Relaxed point defects in CuCNS (R3m)

Each is one defect in a periodic cell, named by the atoms that it adds and removes. Nearby atoms may have rearranged, and its site needn't be the most stable one. Unless it was free, the lattice is the bulk crystal's, which may come from another functional.

One S vacancy (C16Cu16N16S15), relaxed in HSE06:
63
Lattice="7.7829 -4.4934 -5.4735 0 8.9869 -5.4735 15.5657 8.9869 -5.4735" pbc="T T T"
C 17.23 9.946 -13.694
C 21.418 10.081 -13.354
C 19.441 13.506 -13.354
S 17.436 10.066 -12.032
S 11.678 6.741 -11.761
S 19.429 6.744 -11.67
S 15.555 13.452 -11.67
S 15.546 6.731 -11.619
S 13.603 10.096 -11.619
Cu 19.346 11.168 -11.051
Cu 21.405 7.801 -10.969
Cu 17.487 7.928 -10.969
Cu 15.61 11.178 -10.969
Cu 17.46 14.635 -10.969
Cu 13.589 7.844 -10.881
Cu 7.881 4.549 -10.605
N 11.766 4.505 -9.059
N 9.785 7.935 -9.059
N 15.608 4.438 -9.014
N 19.458 4.528 -9.035
N 17.479 7.992 -9.032
N 15.662 11.14 -9.032
N 11.649 11.296 -9.014
N 13.651 14.585 -9.035
N 13.649 7.879 -8.944
N 8.101 4.676 -8.676
C 9.698 1.163 -7.885
C 11.757 4.503 -7.902
C 15.584 4.451 -7.859
C 5.857 7.815 -7.885
C 9.779 7.928 -7.902
C 17.486 7.949 -7.875
C 15.628 11.167 -7.875
C 11.648 11.269 -7.859
C 13.515 1.141 -7.803
C 13.696 7.906 -7.787
C 7.746 11.132 -7.803
C 8.364 4.828 -7.554
S 7.813 -2.253 -6.208
S 5.773 1.087 -6.216
S 9.784 1.153 -6.222
S 3.829 4.454 -6.216
S 11.689 4.538 -6.246
S 1.957 7.89 -6.208
S 5.891 7.895 -6.222
S 9.775 7.852 -6.246
S 13.716 7.918 -6.119
Cu 9.04 5.218 -5.808
Cu 9.757 -1.117 -5.507
Cu 11.71 2.358 -5.463
Cu 13.608 5.637 -5.49
Cu 3.913 9.006 -5.507
Cu 7.898 8.96 -5.463
Cu 11.686 8.965 -5.49
Cu 7.776 1.629 -5.331
Cu 5.3 5.918 -5.331
N 9.272 5.352 -3.889
N 5.847 -1.189 -3.567
N 3.769 2.175 -3.636
N 1.895 5.656 -3.567
N 7.737 2.055 -3.482
N 5.649 5.671 -3.482
C 3.837 2.214 -2.481

B in place of one C atom (BC11Cu12N12S12, atomic moments summing to 0.9 μB), loosely relaxed in r2SCAN:
48
Lattice="-7.5766 2.1872 -5.4588 -1.8941 -7.6551 -5.4588 -9.4707 1.0936 5.4588" pbc="T T T"
N -9.423 -5.388 -9.1
B -9.456 -5.432 -7.836
S -5.713 -5.483 -6.198
S -11.379 -2.182 -6.207
S -7.596 -2.193 -6.2
S -9.505 -5.476 -6.092
Cu -11.389 -4.377 -5.464
Cu -3.816 -4.409 -5.455
Cu -13.286 -1.112 -5.455
Cu -9.493 -1.086 -5.462
Cu -5.716 -1.107 -5.451
Cu -15.143 -4.418 -5.45
Cu -7.599 -4.383 -5.439
Cu -7.588 2.072 -5.433
N -15.115 -4.373 -3.564
N -11.403 -4.26 -3.57
N -3.785 -4.323 -3.572
N -17.02 -1.06 -3.568
N -13.23 -1.079 -3.573
N -9.438 -1.07 -3.577
N -5.645 -1.106 -3.569
N -11.329 2.199 -3.584
N -7.503 -4.331 -3.541
C -15.155 -4.379 -2.394
C -7.55 -4.363 -2.372
C -11.406 -4.289 -2.4
C -3.795 -4.34 -2.403
C -17.044 -1.086 -2.399
C -13.256 -1.094 -2.403
C -9.453 -1.085 -2.407
C -5.668 -1.107 -2.4
C -11.348 2.191 -2.414
S -9.462 -1.104 -0.752
S -1.908 -1.095 -0.777
S -11.354 2.174 -0.757
S -11.396 -4.392 -0.75
S -7.602 -4.398 -0.717
S -13.282 -1.113 -0.748
S -5.704 -1.11 -0.745
S -15.144 2.159 -0.74
Cu -9.516 -3.283 0.004
Cu -11.362 -0.025 -0.027
Cu -7.597 0.024 0.014
Cu -3.817 -0.025 -0.01
N -7.501 -0.093 1.897
N -11.347 0.008 1.856
C -11.374 -0.008 3.026
C -7.522 -0.074 3.066

One S vacancy (C16Cu16N16S15), relaxed in r2SCAN:
63
Lattice="7.5766 -4.3744 -5.4589 0 8.7488 -5.4589 7.5766 4.3744 5.4589" pbc="T T T"
Cu 7.662 4.424 -10.58
N 7.85 4.532 -8.681
C 8.088 4.67 -7.543
S 7.598 -2.201 -6.201
S 5.621 1.08 -6.207
S 9.515 1.136 -6.214
S 3.746 4.328 -6.207
S 11.335 4.432 -6.238
S 9.505 7.601 -6.238
S 1.893 7.681 -6.201
S 5.741 7.673 -6.214
S 13.344 7.704 -6.106
Cu 8.753 5.054 -5.821
Cu 13.235 5.472 -5.459
Cu 11.357 8.727 -5.459
Cu 11.386 2.296 -5.431
Cu 7.681 8.713 -5.431
Cu 7.567 1.643 -5.3
Cu 5.206 5.733 -5.3
N 8.976 5.183 -3.93
N 3.637 2.1 -3.654
N 5.693 -1.152 -3.581
N 9.519 -1.037 -3.597
N 13.272 5.444 -3.574
N 1.849 5.507 -3.581
N 3.861 8.763 -3.597
N 11.351 8.772 -3.574
N 7.526 2.024 -3.482
N 11.329 2.259 -3.55
N 5.516 5.506 -3.482
N 7.62 8.682 -3.55
C 9.17 5.295 -2.782
C 3.718 2.147 -2.491
C 5.704 -1.147 -2.417
C 9.513 -1.05 -2.432
C 11.33 2.226 -2.385
C 13.269 5.445 -2.411
C 1.859 5.514 -2.417
C 7.593 8.7 -2.385
C 3.847 8.764 -2.432
C 11.35 8.769 -2.411
C 7.535 2.098 -2.319
C 5.584 5.477 -2.319
S 9.389 5.421 -1.121
S 3.781 2.184 -0.826
S 7.554 2.174 -0.663
S 11.332 2.188 -0.725
S 5.659 5.455 -0.663
S 7.561 8.72 -0.725
Cu 11.217 6.477 -0.093
Cu 3.817 0.002 -0.022
Cu 13.264 3.25 -0.008
Cu 1.91 3.305 -0.022
Cu 9.443 3.368 -0.008
Cu 7.638 6.495 -0.008
Cu 9.446 9.863 -0.008
Cu 5.635 3.254 0.087
N 9.437 3.426 1.885
N 7.685 6.46 1.885
N 5.684 3.282 1.981
C 5.741 3.315 3.146
C 9.438 3.374 3.051
C 7.64 6.487 3.051
